Relaxed crystal structures

TaCu3 (Pmmn), relaxed in r2SCAN:
{"group": "Pmmn", "origin": 1, "cell": {"a": 5.608, "b": 4.276, "c": 4.339}, "sites": [["Ta", "2a", 0, 0, 0.679], ["Cu", "2b", 0, 0.5, 0.3069], ["Cu", "4f", 0.2526, 0, 0.1778]]}

CoCu3 (R-3m), relaxed in r2SCAN:
{"group": "R-3m", "cell": {"a": 2.5, "c": 25.113}, "sites": [["Co", "3a", 0, 0, 0], ["Cu", "3b", 0, 0, 0.5], ["Cu", "6c", 0, 0, 0.2499]]}

LiCu3 (I4/mmm), relaxed in PBEsol:
{"group": "I4/mmm", "cell": {"a": 3.56, "c": 7.199}, "sites": [["Li", "2a", 0, 0, 0], ["Cu", "2b", 0, 0, 0.5], ["Cu", "4d", 0, 0.5, 0.25]]}

NbCu3 (Pmmn), relaxed in r2SCAN:
{"group": "Pmmn", "origin": 2, "cell": {"a": 4.272, "b": 5.684, "c": 4.321}, "sites": [["Nb", "2a", 0.25, 0.25, 0.1852], ["Cu", "2b", 0.25, 0.75, 0.1991], ["Cu", "4e", 0.25, 0.5026, 0.6828]]}
